Relaxed structures from a DFT study of EtSH adsorbed on AlN(0001), with NH2 on three in four of the top Al atoms and NH3 on the rest

They can include metastable forms and reference structures, such as a clean host or a free molecule. Learned potentials proposed many of the starting structures, and made any amorphous part.

A slab (Al48C2H42N60S), relaxed in r2SCAN+rVV10 with the first 57 atoms held:
153
Lattice="10.7517 0 0 -5.3759 9.3113 0 0 0 33" pbc="T T F"
H 1.787 0.009 5
H -0.886 1.552 5
H 1.786 3.095 5
H 7.163 3.113 5
H 4.49 4.656 5
H 1.787 6.216 5
H 7.163 6.199 5
H -0.885 7.759 5
H 1.787 9.303 5
N 7.169 0.002 6.022
N 4.48 1.552 6.023
N 9.854 1.552 6.022
N 1.793 3.106 6.022
N 7.169 3.103 6.022
N -0.896 4.656 6.023
N 4.478 4.656 6.022
N -3.583 6.209 6.023
N 1.793 6.206 6.022
N -0.897 7.76 6.023
N 4.48 7.759 6.023
N -3.583 9.31 6.023
Al 3.621 0.063 6.587
Al 0.896 1.552 6.617
Al 6.199 1.552 6.587
Al 3.62 3.041 6.587
Al -1.755 3.167 6.587
Al 0.823 4.656 6.587
Al 6.272 4.656 6.617
Al -1.755 6.144 6.587
Al 3.62 6.271 6.587
Al 0.896 7.76 6.617
Al 6.199 7.759 6.587
Al 3.621 9.248 6.587
N 3.584 0 8.482
N 8.96 0 8.482
N 0.896 1.552 8.482
N 6.272 1.552 8.482
N -1.792 3.104 8.482
N 3.584 3.104 8.482
N 0.896 4.656 8.482
N 6.272 4.656 8.482
N -1.792 6.207 8.482
N 3.584 6.207 8.482
N -4.48 7.759 8.482
N 0.896 7.759 8.482
Al 1.792 0 9.07
Al 7.168 0 9.07
Al -0.896 1.552 9.07
Al 4.48 1.552 9.07
Al 1.792 3.104 9.07
Al 7.168 3.104 9.07
Al -0.896 4.656 9.07
Al 4.48 4.656 9.07
Al -3.584 6.207 9.07
Al 1.792 6.207 9.07
Al -0.896 7.759 9.07
Al 4.48 7.759 9.07
N 1.791 0.007 10.946
N 7.162 6.203 10.946
N -0.889 7.757 10.946
N -0.893 1.549 10.951
N 4.481 1.554 10.958
N 1.787 3.103 10.951
N 7.169 3.109 10.951
N -0.895 4.654 10.958
N 4.483 4.652 10.951
N 1.794 6.212 10.951
N 4.478 7.758 10.958
N 1.788 9.309 10.951
Al 8.953 0.003 11.565
Al 0.895 1.554 11.58
Al 6.279 1.556 11.566
Al 3.576 3.108 11.566
Al 8.96 3.097 11.567
Al 0.902 4.662 11.567
Al 6.27 4.654 11.584
Al -1.798 6.211 11.554
Al 3.585 6.198 11.567
Al -4.473 7.762 11.553
Al 0.898 7.759 11.583
Al -1.792 9.304 11.552
N 6.277 1.564 13.449
N -1.804 6.212 13.429
N -4.47 7.768 13.428
N -1.788 9.299 13.427
N 3.572 9.307 13.449
N 0.896 1.552 13.459
N -1.783 3.096 13.452
N 3.564 3.099 13.451
N 0.901 4.675 13.452
N 6.269 4.655 13.463
N 3.597 6.192 13.452
N 0.898 7.759 13.461
Al 4.477 1.546 13.964
Al -0.9 4.665 13.972
Al 4.488 7.757 13.968
Al 1.803 0.004 14.057
Al 7.156 0.005 14.089
Al 9.857 1.537 14.084
Al 1.768 3.109 14.082
Al 7.178 3.114 14.09
Al 4.484 4.631 14.091
Al 1.809 6.225 14.087
Al 7.159 6.213 14.065
Al -0.896 7.75 14.065
N 1.869 0.079 15.928
N 7.01 0.057 15.932
N 9.904 1.386 15.929
N 4.433 1.459 15.892
N 1.577 3.172 15.924
N 7.297 3.217 15.934
N 4.53 4.447 15.931
N -0.941 4.751 15.904
N 7.04 6.236 15.926
N 1.953 6.36 15.928
N -0.853 7.636 15.925
N 4.573 7.753 15.899
H 1.015 0.558 16.22
H 5.226 0.877 16.197
H 3.539 1.007 16.163
H -1.841 4.362 16.213
H 7.051 5.268 16.244
H -0.871 5.755 16.175
H 5.405 7.192 16.181
H 4.678 8.729 16.205
H 4.516 2.4 16.285
H -0.168 4.194 16.277
H 3.7 7.36 16.263
H -0.029 8.138 16.25
H 7.191 0.918 16.425
H 9.078 1.128 16.447
H -0.316 2.087 16.431
H 7.961 2.641 16.429
H 1.786 4.063 16.355
H 3.697 4.166 16.428
H 2.608 5.749 16.396
H -2.92 6.651 16.403
H -1.621 8.09 16.405
H -3.58 8.475 16.361
H 1.949 2.446 16.523
H 6.443 3.311 16.468
H 5.057 5.084 16.514
H 1.136 6.478 16.512
H 1.972 8.577 16.465
H 2.5 0.796 18.023
H 0.503 2.492 18.483
H -5.281 9.309 18.505
S 2.608 1.537 19.151
C 0.821 1.862 19.317
C -0.016 0.6 19.408
H 9.677 0.851 19.518
H 0.733 2.46 20.226
H -5.088 9.302 20.26

A slab (Al48C2H42N60S), relaxed in r2SCAN+rVV10 with the first 57 atoms held:
153
Lattice="10.7517 0 0 -5.3759 9.3113 0 0 0 33" pbc="T T F"
H 1.787 0.009 5
H -0.886 1.552 5
H 1.786 3.095 5
H 7.163 3.113 5
H 4.49 4.656 5
H 1.787 6.216 5
H 7.163 6.199 5
H -0.885 7.759 5
H 1.787 9.303 5
N 7.169 0.002 6.022
N 4.48 1.552 6.023
N 9.854 1.552 6.022
N 1.793 3.106 6.022
N 7.169 3.103 6.022
N -0.896 4.656 6.023
N 4.478 4.656 6.022
N -3.583 6.209 6.023
N 1.793 6.206 6.022
N -0.897 7.76 6.023
N 4.48 7.759 6.023
N -3.583 9.31 6.023
Al 3.621 0.063 6.587
Al 0.896 1.552 6.617
Al 6.199 1.552 6.587
Al 3.62 3.041 6.587
Al -1.755 3.167 6.587
Al 0.823 4.656 6.587
Al 6.272 4.656 6.617
Al -1.755 6.144 6.587
Al 3.62 6.271 6.587
Al 0.896 7.76 6.617
Al 6.199 7.759 6.587
Al 3.621 9.248 6.587
N 3.584 0 8.482
N 8.96 0 8.482
N 0.896 1.552 8.482
N 6.272 1.552 8.482
N -1.792 3.104 8.482
N 3.584 3.104 8.482
N 0.896 4.656 8.482
N 6.272 4.656 8.482
N -1.792 6.207 8.482
N 3.584 6.207 8.482
N -4.48 7.759 8.482
N 0.896 7.759 8.482
Al 1.792 0 9.07
Al 7.168 0 9.07
Al -0.896 1.552 9.07
Al 4.48 1.552 9.07
Al 1.792 3.104 9.07
Al 7.168 3.104 9.07
Al -0.896 4.656 9.07
Al 4.48 4.656 9.07
Al -3.584 6.207 9.07
Al 1.792 6.207 9.07
Al -0.896 7.759 9.07
Al 4.48 7.759 9.07
N 1.79 0.007 10.945
N 7.162 6.203 10.945
N -0.889 7.757 10.945
N -0.892 1.549 10.952
N 4.481 1.555 10.957
N 1.787 3.103 10.951
N 7.169 3.109 10.952
N -0.894 4.654 10.958
N 4.484 4.652 10.951
N 1.794 6.212 10.95
N 4.478 7.759 10.958
N 1.788 9.31 10.951
Al 8.954 0.003 11.567
Al 0.895 1.554 11.582
Al 6.279 1.556 11.567
Al 3.576 3.108 11.566
Al 8.96 3.097 11.569
Al 0.903 4.661 11.567
Al 6.271 4.654 11.584
Al -1.798 6.21 11.551
Al 3.586 6.199 11.567
Al -4.473 7.762 11.553
Al 0.899 7.759 11.58
Al -1.792 9.305 11.551
N -1.804 6.21 13.426
N -4.469 7.767 13.428
N -1.789 9.3 13.425
N 0.896 1.554 13.462
N 6.276 1.563 13.451
N -1.783 3.095 13.454
N 3.565 3.101 13.451
N 0.902 4.675 13.453
N 6.271 4.655 13.463
N 3.598 6.193 13.451
N 0.899 7.759 13.457
N 3.574 9.307 13.452
Al 4.475 1.546 13.967
Al -0.899 4.664 13.971
Al 4.49 7.757 13.971
Al 1.802 0.004 14.061
Al 7.155 0.004 14.086
Al 9.859 1.537 14.091
Al 1.769 3.111 14.085
Al 7.178 3.113 14.094
Al 4.486 4.633 14.087
Al 1.81 6.225 14.085
Al 7.162 6.213 14.065
Al -0.896 7.749 14.052
N 7.011 0.046 15.933
N 1.878 0.088 15.925
N 9.897 1.382 15.935
N 4.417 1.475 15.895
N 1.581 3.164 15.928
N 7.299 3.212 15.937
N 4.533 4.451 15.927
N -0.938 4.751 15.903
N 7.05 6.232 15.927
N 1.952 6.363 15.927
N -0.847 7.645 15.913
N 4.589 7.747 15.902
H 1.031 0.557 16.243
H 5.199 0.902 16.228
H 3.516 1.03 16.166
H -1.837 4.362 16.217
H 7.066 5.264 16.245
H -0.868 5.754 16.174
H 5.426 7.188 16.174
H -0.015 8.158 16.206
H 4.696 8.721 16.215
H 4.505 2.422 16.274
H -0.163 4.194 16.272
H 3.723 7.348 16.274
H 7.182 0.914 16.42
H 9.066 1.108 16.437
H 7.971 2.639 16.425
H 1.794 4.034 16.396
H 3.689 4.188 16.415
H 2.602 5.749 16.397
H -2.913 6.656 16.402
H -1.61 8.125 16.376
H -3.538 8.494 16.381
H 2.024 8.577 16.448
H -0.339 2.076 16.461
H 1.891 2.396 16.509
H 6.451 3.296 16.482
H 5.066 5.084 16.508
H 1.134 6.487 16.509
H 0.433 9.07 18.215
H 3.19 0.108 18.316
H -1.301 7.059 18.563
C -1.725 9.065 19.241
S 5.363 0.375 19.326
H -2.885 7.249 19.323
C -1.837 7.557 19.374
H 3.144 0.259 20.066
H -1.419 7.215 20.321

A slab (Al48C2H42N60S), relaxed in r2SCAN+rVV10 with the first 57 atoms held:
153
Lattice="10.7517 0 0 -5.3759 9.3113 0 0 0 33" pbc="T T F"
H 1.787 0.009 5
H -0.886 1.552 5
H 1.786 3.095 5
H 7.163 3.113 5
H 4.49 4.656 5
H 1.787 6.216 5
H 7.163 6.199 5
H -0.885 7.759 5
H 1.787 9.303 5
N 7.169 0.002 6.022
N 4.48 1.552 6.023
N 9.854 1.552 6.022
N 1.793 3.106 6.022
N 7.169 3.103 6.022
N -0.896 4.656 6.023
N 4.478 4.656 6.022
N -3.583 6.209 6.023
N 1.793 6.206 6.022
N -0.897 7.76 6.023
N 4.48 7.759 6.023
N -3.583 9.31 6.023
Al 3.621 0.063 6.587
Al 0.896 1.552 6.617
Al 6.199 1.552 6.587
Al 3.62 3.041 6.587
Al -1.755 3.167 6.587
Al 0.823 4.656 6.587
Al 6.272 4.656 6.617
Al -1.755 6.144 6.587
Al 3.62 6.271 6.587
Al 0.896 7.76 6.617
Al 6.199 7.759 6.587
Al 3.621 9.248 6.587
N 3.584 0 8.482
N 8.96 0 8.482
N 0.896 1.552 8.482
N 6.272 1.552 8.482
N -1.792 3.104 8.482
N 3.584 3.104 8.482
N 0.896 4.656 8.482
N 6.272 4.656 8.482
N -1.792 6.207 8.482
N 3.584 6.207 8.482
N -4.48 7.759 8.482
N 0.896 7.759 8.482
Al 1.792 0 9.07
Al 7.168 0 9.07
Al -0.896 1.552 9.07
Al 4.48 1.552 9.07
Al 1.792 3.104 9.07
Al 7.168 3.104 9.07
Al -0.896 4.656 9.07
Al 4.48 4.656 9.07
Al -3.584 6.207 9.07
Al 1.792 6.207 9.07
Al -0.896 7.759 9.07
Al 4.48 7.759 9.07
N 1.791 0.007 10.946
N 7.162 6.203 10.946
N -0.889 7.757 10.946
N -0.892 1.548 10.952
N 4.481 1.554 10.958
N 1.787 3.103 10.95
N 7.168 3.108 10.952
N -0.894 4.654 10.958
N 4.483 4.652 10.951
N 1.794 6.213 10.951
N 4.478 7.759 10.958
N 1.788 9.31 10.952
Al 8.954 0.003 11.568
Al 0.896 1.554 11.583
Al 6.278 1.555 11.568
Al 3.576 3.107 11.568
Al 8.96 3.095 11.566
Al 0.904 4.66 11.566
Al 6.271 4.654 11.582
Al -1.798 6.211 11.551
Al 3.586 6.199 11.567
Al -4.474 7.763 11.553
Al 0.898 7.759 11.582
Al -1.793 9.305 11.553
N -1.783 3.093 13.449
N 0.904 4.674 13.45
N -1.803 6.211 13.426
N -4.471 7.768 13.427
N -1.79 9.299 13.428
N 0.897 1.554 13.463
N 6.275 1.563 13.453
N 3.565 3.099 13.452
N 6.271 4.654 13.461
N 3.598 6.193 13.452
N 0.897 7.759 13.461
N 3.572 9.307 13.453
Al 4.473 1.545 13.97
Al -0.897 4.662 13.961
Al 4.489 7.758 13.972
Al 1.8 0.004 14.063
Al 7.154 0.004 14.091
Al 9.859 1.538 14.091
Al 1.769 3.112 14.09
Al 7.179 3.112 14.089
Al 4.486 4.632 14.086
Al 1.81 6.224 14.084
Al 7.159 6.213 14.06
Al -0.898 7.748 14.059
N 7.001 0.044 15.935
N 1.874 0.088 15.926
N 9.884 1.382 15.934
N 4.419 1.477 15.903
N 1.586 3.161 15.929
N 7.296 3.22 15.935
N 4.53 4.441 15.929
N -0.954 4.738 15.887
N 7.044 6.235 15.921
N 1.948 6.361 15.925
N -0.866 7.664 15.929
N 4.58 7.748 15.904
H 1.032 0.566 16.244
H 5.207 0.901 16.221
H 3.518 1.035 16.181
H -1.856 4.337 16.181
H 7.062 5.269 16.244
H -0.898 5.732 16.176
H 5.414 7.188 16.179
H -0.032 8.181 16.213
H 4.69 8.722 16.216
H 4.509 2.431 16.266
H -0.185 4.194 16.286
H 3.709 7.355 16.274
H 7.173 0.897 16.444
H 9.053 1.089 16.424
H 7.941 2.618 16.426
H 1.749 4.024 16.427
H 3.667 4.187 16.389
H 2.592 5.735 16.387
H -2.916 6.665 16.386
H -1.628 8.181 16.356
H -3.55 8.498 16.387
H -0.362 2.073 16.474
H 1.869 2.387 16.515
H 6.434 3.316 16.458
H 5.035 5.095 16.512
H 1.122 6.445 16.502
H 1.963 8.557 16.459
H -0.391 6.892 18.058
H -2.32 5.153 18.373
H -2.839 7.62 18.636
S -0.272 6.139 19.174
C -2.043 5.711 19.269
H 6.76 6.608 19.508
C -2.944 6.917 19.464
H -2.118 5.023 20.113
H -2.695 7.446 20.384

A slab (Al48C2H42N60S), relaxed in r2SCAN+rVV10 with the first 57 atoms held:
153
Lattice="10.7517 0 0 -5.3759 9.3113 0 0 0 33" pbc="T T F"
H 1.787 0.009 5
H -0.886 1.552 5
H 1.786 3.095 5
H 7.163 3.113 5
H 4.49 4.656 5
H 1.787 6.216 5
H 7.163 6.199 5
H -0.885 7.759 5
H 1.787 9.303 5
N 7.169 0.002 6.022
N 4.48 1.552 6.023
N 9.854 1.552 6.022
N 1.793 3.106 6.022
N 7.169 3.103 6.022
N -0.896 4.656 6.023
N 4.478 4.656 6.022
N -3.583 6.209 6.023
N 1.793 6.206 6.022
N -0.897 7.76 6.023
N 4.48 7.759 6.023
N -3.583 9.31 6.023
Al 3.621 0.063 6.587
Al 0.896 1.552 6.617
Al 6.199 1.552 6.587
Al 3.62 3.041 6.587
Al -1.755 3.167 6.587
Al 0.823 4.656 6.587
Al 6.272 4.656 6.617
Al -1.755 6.144 6.587
Al 3.62 6.271 6.587
Al 0.896 7.76 6.617
Al 6.199 7.759 6.587
Al 3.621 9.248 6.587
N 3.584 0 8.482
N 8.96 0 8.482
N 0.896 1.552 8.482
N 6.272 1.552 8.482
N -1.792 3.104 8.482
N 3.584 3.104 8.482
N 0.896 4.656 8.482
N 6.272 4.656 8.482
N -1.792 6.207 8.482
N 3.584 6.207 8.482
N -4.48 7.759 8.482
N 0.896 7.759 8.482
Al 1.792 0 9.07
Al 7.168 0 9.07
Al -0.896 1.552 9.07
Al 4.48 1.552 9.07
Al 1.792 3.104 9.07
Al 7.168 3.104 9.07
Al -0.896 4.656 9.07
Al 4.48 4.656 9.07
Al -3.584 6.207 9.07
Al 1.792 6.207 9.07
Al -0.896 7.759 9.07
Al 4.48 7.759 9.07
N 1.79 0.007 10.946
N 7.162 6.203 10.946
N -0.89 7.756 10.945
N -0.892 1.549 10.951
N 4.48 1.554 10.957
N 1.787 3.103 10.952
N 7.169 3.109 10.95
N -0.894 4.654 10.958
N 4.484 4.652 10.952
N 1.794 6.212 10.951
N 4.478 7.758 10.958
N 1.787 9.309 10.951
Al 8.954 0.004 11.564
Al 0.896 1.554 11.584
Al 6.278 1.557 11.563
Al 3.576 3.108 11.566
Al 8.96 3.097 11.566
Al 0.903 4.661 11.569
Al 6.271 4.654 11.585
Al -1.798 6.211 11.554
Al 3.586 6.199 11.568
Al -4.473 7.763 11.554
Al 0.897 7.758 11.58
Al -1.793 9.304 11.552
N 6.275 1.565 13.444
N -1.783 3.095 13.449
N -1.805 6.21 13.429
N -4.47 7.769 13.429
N -1.789 9.298 13.427
N 3.572 9.309 13.447
N 0.896 1.554 13.463
N 3.566 3.101 13.452
N 0.902 4.675 13.456
N 6.272 4.653 13.465
N 3.598 6.195 13.454
N 0.896 7.756 13.457
Al 4.476 1.544 13.964
Al -0.9 4.662 13.972
Al 4.489 7.761 13.97
Al 1.803 0.005 14.065
Al 7.153 0.005 14.074
Al 9.856 1.538 14.09
Al 1.771 3.111 14.087
Al 7.183 3.109 14.091
Al 4.487 4.633 14.086
Al 1.81 6.226 14.086
Al 7.159 6.214 14.066
Al -0.897 7.748 14.062
N 6.993 0.048 15.918
N 1.887 0.1 15.927
N 9.913 1.399 15.932
N 4.43 1.464 15.894
N 1.599 3.168 15.93
N 7.265 3.224 15.933
N 4.528 4.452 15.933
N -0.95 4.74 15.904
N 7.037 6.242 15.928
N 1.947 6.367 15.932
N -0.848 7.635 15.924
N 4.579 7.776 15.903
H 5.231 0.889 16.192
H 3.532 1.012 16.171
H -1.85 4.346 16.208
H -0.884 5.742 16.182
H 5.418 7.227 16.183
H -0.022 8.146 16.23
H 4.675 8.76 16.197
H 1.04 0.564 16.252
H 4.517 2.413 16.265
H -0.18 4.184 16.284
H 7.055 5.277 16.252
H 3.714 7.375 16.275
H 7.255 0.894 16.401
H -0.268 2.089 16.407
H 6.384 3.403 16.401
H 1.778 4.043 16.401
H 3.667 4.187 16.391
H 2.596 5.751 16.401
H -2.927 6.669 16.401
H -1.61 8.102 16.401
H -3.512 8.515 16.399
H 1.982 8.548 16.404
H 9.089 1.227 16.486
H 1.915 2.405 16.514
H 7.867 2.674 16.527
H 5.016 5.126 16.508
H 1.119 6.471 16.503
H 6.013 2.072 18.139
H 7.992 0.151 18.538
H 0.166 8.941 18.525
C 6.19 1.605 19.108
H 4.265 0.644 19.198
C 5.321 0.377 19.291
S 7.977 1.271 19.28
H 5.984 2.355 19.873
H 0.104 9.233 20.269
